Relaxed crystal structures

Sr2Th3Pa2O13 (R-3m), relaxed in r2SCAN:
{"group": "R-3m", "cell": {"a": 3.922, "c": 66.2}, "sites": [["Sr", "6c", 0, 0, 0.3547], ["Pa", "6c", 0, 0, 0.2644], ["Th", "6c", 0, 0, 0.1172], ["Th", "3b", 0, 0, 0.5], ["O", "3a", 0, 0, 0], ["O", "6c", 0, 0, 0.2949], ["O", "6c", 0, 0, 0.3955], ["O", "6c", 0, 0, 0.0813], ["O", "6c", 0, 0, 0.2287], ["O", "6c", 0, 0, 0.463], ["O", "6c", 0, 0, 0.1543]]}

Sr2Th3Pa2O13 (R3m), relaxed in r2SCAN:
{"group": "R3m", "cell": {"a": 3.94, "c": 66.053}, "sites": [["Sr", "3a", 0, 0, 0.7323], ["Sr", "3a", 0, 0, 0.6401], ["Th", "3a", 0, 0, 0.3508], ["Th", "3a", 0, 0, 0.4958], ["Th", "3a", 0, 0, 0.8786], ["Pa", "3a", 0, 0, 0.1143], ["Pa", "3a", 0, 0, 0.26], ["O", "3a", 0, 0, -0.0042], ["O", "3a", 0, 0, 0.6894], ["O", "3a", 0, 0, 0.3829], ["O", "3a", 0, 0, 0.0843], ["O", "3a", 0, 0, 0.7748], ["O", "3a", 0, 0, 0.4606], ["O", "3a", 0, 0, 0.1507], ["O", "3a", 0, 0, 0.8423], ["O", "3a", 0, 0, 0.5338], ["O", "3a", 0, 0, 0.2253], ["O", "3a", 0, 0, 0.9152], ["O", "3a", 0, 0, 0.6006], ["O", "3a", 0, 0, 0.2911]]}
